Relaxed surfaces of In5As3Se3 (P31m)

Miller indices refer to the conventional cell with roughly a = 7.3 Å, c = 7.0 Å. A slab's termination, or an adsorbate's site, needn't be the most stable one. Unless it was free, the lattice is the bulk crystal's, which may come from another functional.

A (10-10) slab (6 As, 10 In and 6 Se atoms), relaxed in r2SCAN:
22
Lattice="6.9088 0 0 0 7.3868 0 0 0 25.002" pbc="T T F"
Se 0.891 6.251 6.781
As 4.25 3.566 6.91
In 6.616 4.232 7.671
In 3.229 5.831 7.696
In 3.597 2.353 9.17
As 4.656 7.342 9.219
Se 0.874 2.479 9.276
In 3.632 6.212 11.343
As 4.339 3.655 11.395
Se 0.924 6.147 11.356
In 0.055 3.649 11.485
In 0.055 7.343 13.517
Se 0.924 2.453 13.646
As 4.339 7.348 13.607
In 3.632 2.519 13.659
Se 0.874 6.172 15.726
As 4.656 3.648 15.783
In 3.597 6.046 15.832
In 6.616 0.538 17.331
In 3.229 2.137 17.306
As 4.25 7.26 18.092
Se 0.891 2.558 18.221

A (11-20) slab (9 As, 15 In and 9 Se atoms), relaxed in r2SCAN with the first 11 atoms held:
33
Lattice="6.9088 0 0 0 12.7944 0 0 0 23.101" pbc="T T F"
As 4.671 0 10.863
As 4.259 4.265 10.863
In 6.881 4.265 10.863
As 4.259 8.53 10.863
In 6.881 8.53 10.863
In 3.521 2.009 12.023
In 3.521 10.786 12.023
Se 0.832 2.076 12.062
Se 0.832 10.718 12.062
Se 0.832 6.397 12.159
In 3.521 6.397 12.238
As 4.177 2.099 6.908
As 4.398 6.397 6.858
As 4.177 10.696 6.908
In 6.531 2.094 7.816
In 6.531 10.7 7.816
In 3.646 4.382 8.2
In 3.646 8.412 8.2
In 3.637 0 8.431
Se 0.865 4.289 8.417
Se 0.865 8.505 8.417
Se 0.929 0 8.617
In 6.878 2.248 14.529
In 6.878 10.546 14.529
As 4.225 2.235 14.615
As 4.225 10.56 14.615
As 4.555 6.397 14.724
In 2.973 4.462 15.271
In 2.973 8.332 15.271
In 3.227 0 15.41
Se 0.657 0 15.811
Se 0.629 4.172 16.082
Se 0.629 8.623 16.082

A (11-20) slab (9 As, 15 In and 9 Se atoms), relaxed in r2SCAN with the first 11 atoms held:
33
Lattice="6.9088 0 0 0 12.7944 0 0 0 23.101" pbc="T T F"
As 4.671 0 10.863
As 4.259 4.265 10.863
In 6.881 4.265 10.863
As 4.259 8.53 10.863
In 6.881 8.53 10.863
In 3.521 2.009 12.023
In 3.521 10.786 12.023
Se 0.832 2.076 12.062
Se 0.832 10.718 12.062
Se 0.832 6.397 12.159
In 3.521 6.397 12.238
As 4.175 2.098 6.908
As 4.374 6.397 6.858
As 4.175 10.696 6.908
In 6.529 2.093 7.815
In 6.529 10.701 7.815
In 3.639 4.373 8.21
In 3.639 8.422 8.21
In 3.635 0 8.436
Se 0.859 4.293 8.411
Se 0.859 8.502 8.411
Se 0.926 0 8.617
In 6.894 2.247 14.543
In 6.894 10.547 14.543
As 4.241 2.221 14.601
As 4.241 10.573 14.601
As 4.575 6.397 14.713
In 3.008 4.45 15.263
In 3.008 8.345 15.263
In 3.266 0 15.514
Se 0.666 0 15.818
Se 0.66 4.183 16.073
Se 0.66 8.611 16.073

A (10-11) slab (18 As, 30 In and 18 Se atoms), relaxed in r2SCAN with the first 24 atoms held:
66
Lattice="10.1142 0 0 4.7193 13.7534 0 0 0 28.4219" pbc="T T F"
As 5.607 2.199 11.864
As 13.023 9.076 11.864
Se 9.807 2.455 12.665
Se 7.11 9.332 12.665
In 4.099 0.362 13.018
In 11.515 7.239 13.018
As 2.909 5.109 13.429
As 10.326 11.985 13.429
In 7.398 2.902 13.646
In 4.701 9.779 13.646
Se 7.11 5.469 14.189
Se 4.412 12.345 14.189
In 1.558 3.102 14.492
In 8.975 9.979 14.492
In 4.701 5.811 15.21
In 12.117 12.688 15.21
As 3.19 1.251 15.273
As 10.607 8.128 15.273
Se 7.039 1.473 15.836
Se 4.341 8.35 15.836
In 8.975 6.242 15.966
In 6.277 13.119 15.966
As 10.326 4.05 16.558
As 7.628 10.927 16.558
As 10.298 1.169 7.5
Se 5.037 1.649 7.914
Se 12.54 7.662 7.854
In 6.133 4.029 8.402
As 5.739 10.301 8.451
As 8.728 2.836 8.605
In 2.487 1.493 8.91
In 4.537 12.625 8.914
In 10.768 8.057 9.519
Se 9.784 10.461 9.459
Se 2.357 4.013 9.581
In 4.307 8.322 9.582
In 6.985 1.197 9.856
As 5.982 6.085 10.032
In 7.31 10.812 10.461
In 10.063 4.019 10.573
As 13.17 13.167 10.928
Se 7.205 13.462 10.946
Se 9.547 6.549 11.208
In 4.331 4.474 11.348
In 11.583 11.21 11.275
Se 4.431 4.221 17.233
Se 11.884 11.073 17.22
In 6.287 8.976 17.719
In 8.805 2.26 17.768
As 7.881 6.958 18.237
As 4.815 13.726 18.156
In 2.04 4.743 18.331
In 9.497 11.639 18.25
Se 4.504 0.521 18.473
Se 11.988 7.228 18.985
In 6.108 5.168 19.144
In 2.098 1.148 19.289
In 13.541 11.574 19.301
In 4.319 7.304 19.95
As 7.699 3.179 20.01
As 5.229 9.792 19.994
In 6.489 0.9 20.177
Se 2.146 3.323 20.513
In 9.599 7.619 20.615
Se 9.934 10.931 20.693
As 11.825 12.326 21.243

A (21-30) slab (15 As, 25 In and 15 Se atoms), relaxed in r2SCAN with the first 22 atoms held:
55
Lattice="6.9088 0 0 0 19.5437 0 0 0 26.4083" pbc="T T F"
As 4.671 0 11.2
Se 0.832 6.527 11.263
In 3.521 6.542 11.34
In 3.521 2.192 11.959
Se 0.832 2.265 11.985
As 4.259 15.356 12.006
In 6.881 15.356 12.006
In 3.521 17.791 12.718
As 4.259 11.168 12.812
In 6.881 11.168 12.812
Se 0.832 17.731 12.769
As 4.671 6.98 13.618
Se 0.832 13.507 13.681
In 3.521 13.521 13.758
As 4.259 2.792 14.424
In 6.881 2.792 14.424
Se 0.832 9.245 14.403
In 3.521 9.171 14.377
In 3.521 5.227 15.136
Se 0.832 5.168 15.187
As 4.259 18.148 15.23
In 6.881 18.148 15.23
As 4.2 1.086 6.835
As 4.169 16.592 7.676
In 6.537 1.271 7.865
Se 0.833 3.603 7.999
In 3.41 3.062 8.245
As 4.139 12.394 8.327
In 6.526 16.7 8.576
In 3.664 18.861 8.889
Se 0.944 18.94 8.961
As 4.074 8.223 9.36
In 3.702 14.601 9.471
Se 0.893 14.75 9.63
In 6.45 8.517 10.15
In 3.636 10.761 10.194
As 4.276 4.19 10.374
Se 0.837 10.724 10.386
In 6.898 4.215 10.482
Se 0.824 0.965 16.069
As 4.58 13.991 16.175
In 3.533 0.941 16.26
In 3.084 16.091 16.328
In 6.875 9.866 16.818
As 4.218 9.88 16.866
Se 0.693 16.404 16.977
In 2.967 12.219 17.072
As 4.174 5.329 17.748
In 6.817 5.395 17.667
In 3.24 7.712 17.872
Se 0.621 12.083 17.907
Se 0.699 7.884 18.41
As 4.623 1.408 18.521
In 2.859 3.094 18.875
Se 0.698 4.038 19.678
